Relaxed structures from a DFT study of these cases:
- interstitial Ni in NiSi (Pnma)
- interstitial Si in NiSi (Pnma)
- Ni vacancy in NiSi (Pnma)
- Si vacancy in NiSi (Pnma)
- Ni on Si's site in NiSi (Pnma)
- Si on Ni's site in NiSi (Pnma)

They can include metastable forms and reference structures, such as a clean host or a free molecule. Learned potentials proposed many of the starting structures, and made any amorphous part.

A periodic cell (97 Ni and 96 Si atoms), relaxed in r2SCAN:
193
Lattice="-10.2237 10.0283 0 10.2237 10.0283 0 0 -10.0283 -11.1466" pbc="T T T"
Si 0.913 -5.854 -10.678
Si -4.195 -2.506 -10.684
Si 0.914 -2.507 -10.679
Si 6.007 -2.518 -10.666
Si -9.293 0.846 -10.663
Si -4.195 0.834 -10.684
Si 0.914 0.836 -10.679
Si 6.007 0.847 -10.666
Si -4.201 4.175 -10.682
Si 0.913 4.183 -10.678
Si 6.022 4.182 -10.682
Si 0.931 7.511 -10.663
Ni -2.596 -4.18 -10.094
Ni 2.506 -4.185 -10.09
Ni -7.694 -0.836 -10.08
Ni -2.593 -0.836 -10.09
Ni 2.513 -0.836 -10.091
Ni 7.607 -0.836 -10.051
Ni -7.702 2.503 -10.091
Ni -2.596 2.508 -10.094
Ni 2.506 2.514 -10.09
Ni 7.622 2.52 -10.078
Ni -2.602 5.837 -10.078
Ni 2.522 5.854 -10.091
Ni -0.037 -7.521 -9.399
Ni -0.04 -4.183 -9.414
Ni -5.141 -0.836 -9.41
Ni -0.04 -0.836 -9.413
Ni 5.063 -0.836 -9.413
Ni -5.15 2.502 -9.414
Ni -0.04 2.511 -9.414
Ni 5.063 2.515 -9.405
Ni -5.161 5.842 -9.405
Ni -0.037 5.849 -9.399
Ni 5.074 5.855 -9.414
Ni -0.02 9.193 -9.36
Si -1.643 -5.849 -8.821
Si -1.642 -2.512 -8.828
Si 3.465 -2.51 -8.828
Si -6.744 0.835 -8.818
Si -1.642 0.84 -8.828
Si 3.465 0.839 -8.828
Si 8.573 0.843 -8.808
Si -6.754 4.172 -8.826
Si -1.643 4.178 -8.821
Si 3.47 4.185 -8.826
Si -1.651 7.514 -8.808
Si 3.48 7.522 -8.818
Si 1.642 -4.188 -7.897
Si -3.462 -0.836 -7.888
Si 1.64 -0.836 -7.895
Si -8.574 2.501 -7.897
Si -3.47 2.512 -7.898
Si 1.642 2.517 -7.897
Si 6.748 2.507 -7.893
Si 6.754 5.845 -7.898
Si -3.476 5.85 -7.893
Si 1.65 5.856 -7.897
Si -3.481 9.193 -7.877
Si 1.667 9.193 -7.875
Ni 0.044 -5.868 -7.318
Ni 0.043 -2.519 -7.323
Ni -5.063 0.834 -7.303
Ni 0.043 0.847 -7.323
Ni 5.147 0.837 -7.309
Ni -5.074 4.177 -7.31
Ni 0.044 4.196 -7.318
Ni 5.15 4.18 -7.31
Ni -5.077 7.52 -7.309
Ni 0.041 7.524 -7.303
Ni 5.161 7.523 -7.303
Ni 0.041 10.861 -7.303
Ni -2.511 -2.521 -6.631
Ni 2.6 -2.513 -6.637
Ni -2.511 0.85 -6.631
Ni 2.6 0.842 -6.637
Ni -7.617 4.17 -6.634
Ni -2.521 4.188 -6.63
Ni 2.606 4.187 -6.634
Ni 7.703 4.169 -6.63
Ni -2.52 7.519 -6.616
Ni 2.603 7.516 -6.621
Ni -2.52 10.866 -6.616
Ni 2.603 10.87 -6.621
Si -0.907 -4.199 -6.06
Si -0.916 -0.836 -6.073
Si -0.907 2.528 -6.06
Si 4.196 -0.836 -6.045
Si -6.015 2.502 -6.035
Si 4.197 2.507 -6.043
Si -6.026 5.85 -6.043
Si -0.916 5.856 -6.038
Si 4.208 5.854 -6.035
Si -0.916 9.193 -6.035
Si 4.196 9.193 -6.046
Si -0.916 12.529 -6.038
Si 0.925 -2.544 -5.134
Si -4.183 0.828 -5.101
Si 0.925 0.872 -5.134
Si -4.214 4.196 -5.119
Si 0.926 4.206 -5.136
Si 6.01 4.161 -5.119
Si -4.203 7.524 -5.11
Si 0.917 7.523 -5.109
Si 6.041 7.528 -5.101
Si -4.203 10.861 -5.11
Si 0.917 10.862 -5.109
Si 0.926 14.179 -5.136
Ni -2.588 -0.836 -4.556
Ni -2.614 2.568 -4.56
Ni 7.61 5.789 -4.56
Ni 2.528 -0.836 -4.529
Ni 2.527 2.516 -4.524
Ni -7.697 5.841 -4.524
Ni 2.518 5.848 -4.525
Ni -2.597 5.859 -4.52
Ni -2.595 9.193 -4.517
Ni 2.519 9.193 -4.518
Ni -2.597 12.526 -4.52
Ni 2.518 12.537 -4.525
Ni 0.058 -0.836 -3.956
Ni -0.005 2.566 -3.862
Ni 5.049 9.193 -3.851
Ni -0.005 15.819 -3.862
Ni -5.16 2.514 -3.846
Ni 5.07 2.503 -3.84
Ni 5.064 5.842 -3.846
Ni -5.153 5.854 -3.84
Ni -0.038 5.853 -3.841
Ni -5.156 9.193 -3.842
Ni -0.039 9.193 -3.839
Ni -0.038 12.532 -3.841
Si -1.581 1.015 -3.356
Si 8.643 7.342 -3.356
Si 3.471 0.838 -3.256
Si -6.753 7.519 -3.256
Si 3.451 7.512 -3.254
Si 3.451 10.874 -3.254
Si -6.754 4.177 -3.249
Si -1.643 4.202 -3.244
Si 3.47 4.18 -3.249
Si -1.641 7.524 -3.248
Si -1.641 10.861 -3.248
Si -1.643 14.183 -3.244
Si -3.476 2.518 -2.338
Si 1.656 2.511 -2.325
Si 1.642 5.847 -2.323
Si 6.747 5.838 -2.338
Si -3.475 5.855 -2.322
Si -8.582 9.193 -2.334
Si -3.474 9.193 -2.322
Si 1.637 9.193 -2.319
Ni 8.66 9.193 -2.298
Si -3.475 12.531 -2.322
Si 1.642 12.539 -2.323
Si 1.656 15.875 -2.325
Si 6.531 9.193 -2.196
Ni 0.079 0.896 -1.711
Ni -5.074 4.181 -1.734
Ni 0.041 4.185 -1.729
Ni 5.15 4.176 -1.734
Ni -5.074 7.524 -1.734
Ni 0.039 7.518 -1.731
Ni 5.112 7.471 -1.726
Ni -5.074 10.862 -1.734
Ni 0.039 10.867 -1.731
Ni 5.112 10.915 -1.726
Ni 0.041 14.2 -1.729
Ni 0.079 17.489 -1.711
Ni -2.519 4.183 -1.053
Ni 2.591 4.172 -1.05
Ni -7.623 7.531 -1.055
Ni -2.516 7.522 -1.052
Ni 2.593 7.519 -1.052
Ni -7.623 10.854 -1.055
Ni -2.516 10.863 -1.052
Ni 2.593 10.866 -1.052
Ni -2.519 14.202 -1.053
Ni 2.591 14.213 -1.05
Ni 7.669 7.426 -0.993
Ni 7.669 10.959 -0.993
Si -6.026 5.853 -0.465
Si -0.915 5.85 -0.46
Si -6.021 9.193 -0.458
Si -0.913 9.193 -0.463
Si 4.191 9.193 -0.466
Si -6.026 12.532 -0.465
Si -0.915 12.535 -0.46
Si -0.912 2.523 -0.437
Si 4.181 5.823 -0.446
Si 4.181 12.562 -0.446
Si -0.912 15.862 -0.437
Si 9.364 9.193 -0.291

A periodic cell (96 Ni and 97 Si atoms), relaxed in r2SCAN:
193
Lattice="-10.2237 10.0283 0 10.2237 10.0283 0 0 -10.0283 -11.1466" pbc="T T T"
Si 0.908 -5.854 -10.679
Si -4.195 -2.507 -10.682
Si 0.909 -2.507 -10.678
Si 6.007 -2.519 -10.674
Si -4.195 0.835 -10.682
Si 0.909 0.835 -10.678
Si 6.007 0.848 -10.674
Si -4.194 4.18 -10.679
Si 0.908 4.183 -10.679
Si 6.029 4.177 -10.679
Si -9.276 0.846 -10.644
Si 0.948 7.511 -10.644
Ni -2.596 -4.181 -10.094
Ni 2.498 -4.182 -10.088
Ni -7.677 -0.836 -10.072
Ni -2.596 -0.836 -10.085
Ni 2.51 -0.836 -10.094
Ni -7.7 2.505 -10.095
Ni -2.596 2.51 -10.094
Ni 2.498 2.511 -10.088
Ni 7.625 2.497 -10.093
Ni -2.599 5.86 -10.093
Ni 2.524 5.852 -10.095
Ni 7.596 -0.836 -10.049
Ni -0.041 -7.526 -9.41
Ni -0.043 -4.186 -9.412
Ni -5.137 -0.836 -9.407
Ni -0.044 -0.836 -9.408
Ni 5.06 -0.836 -9.423
Ni -5.147 2.506 -9.414
Ni -0.043 2.514 -9.412
Ni 5.062 2.509 -9.406
Ni -5.162 5.848 -9.406
Ni -0.041 5.854 -9.41
Ni 5.077 5.851 -9.414
Ni 0.014 9.193 -9.288
Si -1.649 -5.861 -8.83
Si -1.643 -2.514 -8.828
Si 3.458 -2.507 -8.827
Si -6.734 0.841 -8.814
Si -1.643 0.843 -8.828
Si 3.458 0.835 -8.827
Si 8.576 0.84 -8.791
Si -6.755 4.177 -8.831
Si -1.649 4.189 -8.83
Si 3.469 4.18 -8.831
Si -1.648 7.517 -8.791
Si 3.489 7.516 -8.814
Si 1.637 -4.186 -7.896
Si -3.456 -0.836 -7.881
Si 1.635 -0.836 -7.896
Si -8.574 2.5 -7.903
Si -3.467 2.523 -7.898
Si 1.637 2.515 -7.896
Si 6.744 2.492 -7.9
Si 6.757 5.834 -7.898
Si -3.48 5.865 -7.9
Si 1.649 5.857 -7.903
Si -3.488 9.193 -7.876
Si 1.706 9.193 -7.845
Ni 0.043 -5.88 -7.331
Ni 0.033 -2.519 -7.309
Ni -5.052 0.842 -7.303
Ni 0.033 0.847 -7.309
Ni 5.139 0.831 -7.31
Ni -5.077 4.188 -7.316
Ni 0.043 4.208 -7.331
Ni 5.147 4.169 -7.316
Ni -5.085 7.526 -7.31
Ni 0.051 7.528 -7.294
Ni 5.171 7.515 -7.303
Ni 0.051 10.857 -7.294
Ni -2.511 -2.53 -6.621
Ni 2.587 -2.509 -6.634
Ni 2.587 0.837 -6.634
Ni -2.511 0.858 -6.621
Ni 7.698 4.144 -6.642
Ni -7.615 4.172 -6.641
Ni -2.526 4.213 -6.642
Ni 2.608 4.185 -6.641
Ni -2.522 7.523 -6.613
Ni 2.615 7.501 -6.615
Ni -2.522 10.862 -6.613
Ni 2.615 10.885 -6.615
Si -0.912 -4.222 -6.076
Si -0.929 -0.836 -6.077
Si -0.912 2.551 -6.076
Si 4.199 9.193 -6.064
Si 4.188 -0.836 -6.04
Si -6.009 2.514 -6.039
Si 4.186 2.497 -6.045
Si 4.215 5.843 -6.039
Si -6.037 5.86 -6.045
Si -0.912 5.866 -6.037
Si -0.911 9.193 -6.028
Si -0.912 12.519 -6.037
Si 0.929 4.225 -5.155
Si 0.929 14.16 -5.155
Si 0.912 -2.548 -5.124
Si -4.185 0.841 -5.102
Si 0.912 0.877 -5.124
Si 5.988 4.13 -5.133
Si -4.235 4.227 -5.133
Si -4.208 7.529 -5.111
Si 0.926 7.523 -5.106
Si 6.039 7.516 -5.102
Si -4.208 10.856 -5.111
Si 0.926 10.862 -5.106
Ni -2.637 2.639 -4.588
Ni 7.586 5.718 -4.588
Ni -2.555 -0.836 -4.474
Ni 2.509 -0.836 -4.532
Ni 2.52 2.514 -4.521
Ni -7.704 5.843 -4.521
Ni 2.524 5.842 -4.526
Ni -2.599 5.866 -4.521
Ni -2.595 9.193 -4.517
Ni 2.528 9.193 -4.52
Ni -2.599 12.52 -4.521
Ni 2.524 12.544 -4.526
Ni -0.002 -0.836 -3.889
Ni -5.162 2.529 -3.852
Ni 0.015 2.607 -3.867
Ni 5.062 5.828 -3.852
Ni 5.045 9.193 -3.884
Ni 0.015 15.778 -3.867
Ni 5.063 2.492 -3.836
Ni -5.161 5.865 -3.836
Ni -0.033 5.859 -3.839
Ni -5.154 9.193 -3.84
Ni -0.032 9.193 -3.836
Ni -0.033 12.526 -3.839
Si -1.565 1.104 -3.481
Si 8.658 7.253 -3.481
Si 3.465 0.837 -3.253
Si -6.758 7.52 -3.253
Si 3.447 7.504 -3.259
Si 3.447 10.881 -3.259
Si -6.757 4.184 -3.245
Si -1.641 4.227 -3.233
Si 3.466 4.173 -3.245
Si -1.638 7.527 -3.246
Si -1.638 10.858 -3.246
Si -1.641 14.159 -3.233
Si -3.468 2.532 -2.349
Si 1.644 2.502 -2.313
Si 1.646 5.845 -2.321
Si 6.756 5.825 -2.349
Si -3.476 5.86 -2.32
Si -8.533 9.193 -2.346
Si -3.472 9.193 -2.323
Si 1.645 9.193 -2.32
Si 8.65 9.193 -2.301
Si -3.476 12.526 -2.32
Si 1.646 12.54 -2.321
Si 1.644 15.883 -2.313
Si 6.374 9.193 -2.145
Ni -0.004 0.806 -1.722
Ni -5.075 4.182 -1.732
Ni 0.046 4.19 -1.727
Ni 5.149 4.175 -1.732
Ni 5.106 7.421 -1.727
Ni -5.072 7.524 -1.733
Ni 0.042 7.522 -1.73
Ni -5.072 10.861 -1.733
Ni 0.042 10.863 -1.73
Ni 5.106 10.964 -1.727
Ni 0.046 14.195 -1.727
Ni -0.004 17.579 -1.722
Ni -2.517 4.184 -1.053
Ni -7.631 7.528 -1.053
Ni 2.59 7.519 -1.054
Ni 7.693 7.506 -1.055
Ni -7.631 10.857 -1.053
Ni 2.59 10.866 -1.054
Ni 7.693 10.879 -1.055
Ni -2.517 14.201 -1.053
Ni 2.59 4.167 -1.047
Ni -2.517 7.527 -1.05
Ni -2.517 10.858 -1.05
Ni 2.59 14.218 -1.047
Si -0.917 2.52 -0.453
Si -6.02 5.854 -0.465
Si -0.916 5.855 -0.46
Si -6.017 9.193 -0.459
Si -0.915 9.193 -0.458
Si 4.185 9.193 -0.475
Si -6.02 12.531 -0.465
Si -0.916 12.53 -0.46
Si -0.917 15.866 -0.453
Si 4.173 5.809 -0.432
Si 4.173 12.577 -0.432
Si 9.425 9.193 -0.153

A periodic cell (96 Ni and 97 Si atoms), relaxed in r2SCAN:
193
Lattice="-10.2237 10.0283 0 10.2237 10.0283 0 0 -10.0283 -11.1466" pbc="T T T"
Si 0.921 -5.862 -10.684
Si -4.177 -2.814 -10.703
Si 0.879 -2.502 -10.682
Si 6.021 -2.501 -10.685
Si -9.304 0.831 -10.679
Si 0.879 0.831 -10.682
Si 6.021 0.829 -10.685
Si -4.177 1.143 -10.703
Si 6.015 4.129 -10.697
Si -4.208 4.228 -10.697
Si 0.921 4.191 -10.684
Si 0.92 7.525 -10.679
Ni -2.574 -4.291 -10.081
Ni 2.5 -4.163 -10.092
Ni -7.687 -0.836 -10.082
Ni 2.484 -0.836 -10.1
Ni 7.63 -0.836 -10.092
Ni -7.707 2.509 -10.086
Ni 2.5 2.491 -10.092
Ni 7.633 2.493 -10.092
Ni -2.574 2.62 -10.081
Ni 2.516 5.848 -10.086
Ni -2.59 5.864 -10.092
Si -2.501 -0.836 -9.717
Ni -0.108 -0.836 -9.453
Ni -0.028 -7.531 -9.407
Ni -0.023 -4.201 -9.412
Ni -5.086 -0.836 -9.374
Ni 5.071 -0.836 -9.414
Ni -0.023 2.529 -9.412
Ni 5.064 2.489 -9.409
Ni -5.179 2.589 -9.371
Ni 5.044 5.768 -9.371
Ni -5.16 5.868 -9.409
Ni -0.028 5.86 -9.407
Ni -0.024 9.193 -9.408
Si -1.623 -5.9 -8.786
Si 3.456 -2.493 -8.826
Si -6.722 0.832 -8.83
Si 3.456 0.822 -8.826
Si 8.591 0.828 -8.823
Si -6.781 4.206 -8.817
Si -1.623 4.228 -8.786
Si 3.443 4.151 -8.817
Si -1.632 7.529 -8.823
Si 3.502 7.525 -8.83
Si -1.647 -2.708 -8.703
Si -1.647 1.036 -8.703
Si 1.646 -4.17 -7.887
Si 1.609 -0.836 -7.919
Si -8.563 2.501 -7.894
Si 1.646 2.499 -7.887
Si 6.75 2.496 -7.895
Si -3.484 2.558 -7.865
Si 6.74 5.799 -7.865
Si -3.474 5.861 -7.895
Si 1.661 5.856 -7.894
Si -3.469 9.193 -7.897
Si 1.659 9.193 -7.895
Si -3.583 -0.836 -7.581
Ni 0.061 -5.857 -7.294
Ni 0.046 -2.511 -7.276
Ni 0.046 0.839 -7.276
Ni 5.144 0.831 -7.318
Ni -5.075 0.886 -7.286
Ni -5.088 4.205 -7.299
Ni 0.061 4.185 -7.294
Ni 5.136 4.152 -7.299
Ni -5.079 7.526 -7.318
Ni 0.055 7.519 -7.312
Ni 5.149 7.47 -7.286
Ni 0.055 10.866 -7.312
Ni -2.513 -2.572 -6.55
Ni 2.58 -2.489 -6.629
Ni 2.58 0.817 -6.629
Ni -2.513 0.901 -6.55
Ni -7.63 4.185 -6.621
Ni -2.511 4.202 -6.612
Ni 2.593 4.172 -6.621
Ni 7.712 4.155 -6.612
Ni -2.51 7.522 -6.633
Ni 2.612 7.525 -6.628
Ni -2.51 10.863 -6.633
Ni 2.612 10.86 -6.628
Si -0.887 9.193 -6.061
Si -0.899 -4.206 -6.005
Si -0.924 -0.836 -6.026
Si 4.191 -0.836 -6.047
Si -6.038 2.53 -6.02
Si -0.899 2.535 -6.005
Si 4.182 2.489 -6.042
Si 4.186 5.827 -6.02
Si -6.042 5.868 -6.042
Si -0.894 5.854 -6.043
Si 4.207 9.193 -6.038
Si -0.894 12.531 -6.043
Si 0.916 -2.501 -5.091
Si 0.916 0.83 -5.091
Si -4.212 0.853 -5.077
Si -4.209 4.18 -5.111
Si 0.925 4.173 -5.096
Si 6.015 4.177 -5.111
Si -4.2 7.513 -5.13
Si 0.925 7.524 -5.114
Si 6.012 7.504 -5.077
Si -4.2 10.872 -5.13
Si 0.925 10.862 -5.114
Si 0.925 14.212 -5.096
Ni -2.593 5.824 -4.564
Ni -2.574 9.193 -4.575
Ni -2.593 12.561 -4.564
Ni -2.601 -0.836 -4.512
Ni 2.515 -0.836 -4.515
Ni -2.597 2.521 -4.506
Ni 2.517 2.496 -4.512
Ni 7.627 5.836 -4.506
Ni -7.707 5.861 -4.512
Ni 2.51 5.854 -4.511
Ni 2.523 9.193 -4.52
Ni 2.51 12.531 -4.511
Ni 5.058 2.507 -3.854
Ni -5.166 5.85 -3.854
Ni -5.152 9.193 -3.867
Ni -0.036 9.193 -3.856
Ni -0.045 -0.836 -3.829
Ni -5.165 2.514 -3.829
Ni -0.033 2.499 -3.826
Ni -0.028 5.846 -3.848
Ni 5.058 5.843 -3.829
Ni 5.071 9.193 -3.836
Ni -0.028 12.539 -3.848
Ni -0.033 15.886 -3.826
Si -6.764 4.179 -3.251
Si -1.628 4.174 -3.256
Si 3.46 4.178 -3.251
Si -1.628 7.487 -3.314
Si -1.628 10.898 -3.314
Si -1.628 14.211 -3.256
Si -1.643 0.837 -3.245
Si 3.472 0.827 -3.243
Si -6.751 7.53 -3.243
Si 3.461 7.525 -3.241
Si 8.581 7.52 -3.245
Si 3.461 10.861 -3.241
Si -3.395 9.193 -2.479
Si -3.477 5.776 -2.395
Si -3.477 12.609 -2.395
Si -3.472 2.499 -2.327
Si 1.648 2.5 -2.318
Si 1.632 5.855 -2.313
Si 6.752 5.858 -2.327
Si -8.58 9.193 -2.32
Si 1.632 9.193 -2.333
Si 6.75 9.193 -2.314
Si 1.632 12.531 -2.313
Si 1.648 15.885 -2.318
Ni -5.061 7.506 -1.755
Ni -5.061 10.879 -1.755
Ni 0.044 0.83 -1.729
Ni -5.085 4.148 -1.736
Ni 0.049 4.162 -1.733
Ni 5.138 4.209 -1.736
Ni 0.029 7.527 -1.737
Ni 5.144 7.526 -1.733
Ni 0.029 10.858 -1.737
Ni 5.144 10.859 -1.733
Ni 0.049 14.223 -1.733
Ni 0.044 17.555 -1.729
Ni -2.472 7.356 -1.167
Ni -2.472 11.03 -1.167
Ni -2.515 4.152 -1.062
Ni 2.595 4.183 -1.054
Ni 7.705 7.522 -1.05
Ni 7.705 10.864 -1.05
Ni -2.515 14.233 -1.062
Ni 2.595 14.202 -1.054
Ni -7.619 7.521 -1.042
Ni 2.567 7.535 -1.046
Ni -7.619 10.865 -1.042
Ni 2.567 10.85 -1.046
Si -0.906 2.497 -0.459
Si -6.048 5.828 -0.482
Si -0.896 5.822 -0.464
Si 4.176 5.872 -0.46
Si -6.08 9.193 -0.482
Si -1.026 9.193 -0.543
Si 4.183 9.193 -0.458
Si 9.313 9.193 -0.457
Si 4.176 12.513 -0.46
Si -6.048 12.557 -0.482
Si -0.896 12.563 -0.464
Si -0.906 15.888 -0.459
Ni -3.795 9.193 -0.324

A periodic cell (95 Ni and 96 Si atoms), relaxed in r2SCAN:
191
Lattice="-10.2237 10.0283 0 10.2237 10.0283 0 0 -10.0283 -11.1466" pbc="T T T"
Si 6.007 -2.507 -10.802
Si 0.918 -5.842 -10.685
Si -4.199 -2.507 -10.68
Si 0.895 -2.507 -10.678
Si -9.303 0.838 -10.685
Si -4.203 0.843 -10.686
Si 0.918 0.828 -10.685
Si 6.024 0.828 -10.671
Si -4.2 4.187 -10.671
Si 0.921 4.176 -10.685
Si 6.021 4.171 -10.686
Si 0.923 7.521 -10.678
Ni -2.602 -4.184 -10.091
Ni 2.521 -4.164 -10.103
Ni 2.521 -0.85 -10.103
Ni -7.7 -0.834 -10.092
Ni -2.602 -0.831 -10.091
Ni 7.632 -0.845 -10.102
Ni -7.703 2.516 -10.096
Ni -2.593 2.508 -10.093
Ni 2.521 2.498 -10.096
Ni 7.63 2.506 -10.093
Ni 2.523 5.849 -10.092
Ni -2.592 5.859 -10.102
Ni -0.036 -7.519 -9.416
Ni -0.045 -4.179 -9.411
Ni 5.076 -0.862 -9.425
Ni -5.15 -0.83 -9.415
Ni -0.045 -0.835 -9.411
Ni -5.151 2.507 -9.414
Ni -0.036 2.505 -9.416
Ni 5.072 2.507 -9.414
Ni -0.034 5.848 -9.412
Ni 5.074 5.844 -9.415
Ni -5.147 5.876 -9.425
Ni -0.034 9.194 -9.412
Si -1.643 -5.853 -8.823
Si -1.649 -2.507 -8.82
Si 3.464 -2.507 -8.808
Si -6.755 0.841 -8.828
Si -1.643 0.839 -8.823
Si 3.484 0.816 -8.843
Si 8.585 0.831 -8.829
Si -6.74 4.198 -8.843
Si -1.638 4.184 -8.829
Si 3.469 4.173 -8.828
Si -1.637 7.521 -8.825
Si 3.476 7.521 -8.821
Si 1.637 -4.174 -7.901
Si -3.473 -0.833 -7.891
Si 1.637 -0.841 -7.901
Si -8.577 2.513 -7.901
Si -3.471 2.516 -7.899
Si 1.647 2.502 -7.901
Si 6.753 2.498 -7.899
Si 6.751 5.847 -7.891
Si -3.472 5.86 -7.91
Si 1.646 5.85 -7.893
Si -3.472 9.183 -7.91
Si 1.646 9.192 -7.893
Ni 0.038 -5.851 -7.306
Ni 0.03 -2.507 -7.3
Ni -5.073 0.843 -7.316
Ni 0.038 0.837 -7.306
Ni 5.149 0.831 -7.305
Ni -5.075 4.183 -7.305
Ni 0.042 4.177 -7.306
Ni 5.151 4.171 -7.316
Ni -5.07 7.521 -7.304
Ni 0.044 7.521 -7.304
Ni 5.153 7.521 -7.298
Ni 0.042 10.865 -7.306
Ni -2.529 -2.507 -6.618
Ni 2.589 -2.507 -6.621
Ni -2.514 0.845 -6.629
Ni 2.594 0.826 -6.635
Ni -7.63 4.188 -6.635
Ni -2.518 4.189 -6.633
Ni 2.596 4.176 -6.63
Ni 7.71 4.17 -6.629
Ni -2.513 7.521 -6.626
Ni 2.605 7.521 -6.624
Ni -2.518 10.853 -6.633
Ni 2.596 10.866 -6.63
Si -0.926 -4.18 -6.031
Si -0.926 -0.834 -6.031
Si 4.199 -0.837 -6.034
Si -6.03 2.511 -6.041
Si -0.914 2.512 -6.033
Si 4.193 2.503 -6.041
Si 4.201 5.842 -6.04
Si -6.024 5.851 -6.034
Si -0.909 5.851 -6.033
Si -0.909 9.192 -6.033
Si 4.201 9.2 -6.04
Si -0.914 12.53 -6.033
Si 0.907 -2.507 -5.104
Si -4.197 0.849 -5.126
Si 0.913 0.833 -5.11
Si -4.198 4.176 -5.107
Si 0.928 4.186 -5.103
Si 6.027 4.165 -5.126
Si -4.196 7.521 -5.11
Si 0.924 7.521 -5.105
Si 6.014 7.521 -5.083
Si -4.198 10.867 -5.107
Si 0.928 10.857 -5.103
Si 0.913 14.21 -5.11
Ni -2.607 -0.839 -4.508
Ni 2.516 -0.837 -4.52
Ni -2.595 2.51 -4.517
Ni 2.517 2.506 -4.518
Ni -2.595 5.85 -4.519
Ni -7.708 5.851 -4.52
Ni 2.533 5.883 -4.505
Ni 7.617 5.853 -4.508
Ni -2.595 9.193 -4.519
Ni 2.533 9.159 -4.505
Ni -2.595 12.532 -4.517
Ni 2.517 12.536 -4.518
Ni 5.076 5.823 -3.854
Ni 5.076 9.219 -3.854
Ni -0.05 -0.834 -3.835
Ni -5.156 2.496 -3.837
Ni -0.039 2.506 -3.839
Ni 5.068 2.518 -3.837
Ni -5.149 5.851 -3.839
Ni -0.034 5.852 -3.837
Ni -5.149 9.192 -3.839
Ni -0.034 9.191 -3.837
Ni -0.039 12.536 -3.839
Ni -0.05 15.877 -3.835
Si 3.472 0.835 -3.251
Si -6.752 4.179 -3.251
Si -1.656 0.831 -3.237
Si -1.642 4.178 -3.248
Si 3.466 4.191 -3.249
Si -6.754 7.521 -3.249
Si -1.641 7.521 -3.248
Si 8.566 7.521 -3.24
Si -1.642 10.864 -3.248
Si 3.466 10.852 -3.249
Si -1.656 14.211 -3.237
Si 3.607 7.521 -3.149
Si -3.488 2.49 -2.316
Si 1.643 2.513 -2.321
Si -3.468 5.846 -2.322
Si 1.65 5.855 -2.327
Si 6.72 5.88 -2.286
Si -8.583 9.197 -2.322
Si -3.468 9.196 -2.322
Si 1.65 9.187 -2.327
Si 6.72 9.163 -2.286
Si 1.643 12.529 -2.321
Si -3.488 12.553 -2.316
Si 1.641 15.874 -2.322
Ni 0.042 0.84 -1.735
Ni -5.073 4.176 -1.732
Ni 0.04 4.183 -1.734
Ni 5.142 4.251 -1.717
Ni -5.072 7.521 -1.732
Ni 0.039 7.521 -1.73
Ni 5.142 10.791 -1.717
Ni -5.073 10.866 -1.732
Ni 0.04 10.86 -1.734
Ni 0.042 14.203 -1.735
Ni 0.04 17.55 -1.73
Ni -2.523 4.166 -1.054
Ni 2.597 4.182 -1.051
Ni -7.629 7.521 -1.054
Ni -2.518 7.521 -1.052
Ni 2.576 7.521 -1.059
Ni 7.736 7.521 -1.064
Ni -7.62 10.874 -1.054
Ni -2.523 10.876 -1.054
Ni 2.597 10.86 -1.051
Ni 2.604 14.197 -1.054
Ni 7.706 10.869 -1.045
Ni -2.517 14.202 -1.045
Si -0.91 2.509 -0.463
Si -6.026 5.85 -0.466
Si -0.925 5.845 -0.464
Si 4.204 5.964 -0.508
Si 4.204 9.079 -0.508
Si -6.026 9.193 -0.466
Si -0.925 9.198 -0.464
Si 9.324 9.2 -0.461
Si -0.91 12.533 -0.463
Si 4.207 12.51 -0.473
Si -6.017 12.561 -0.473
Si -0.9 15.871 -0.461
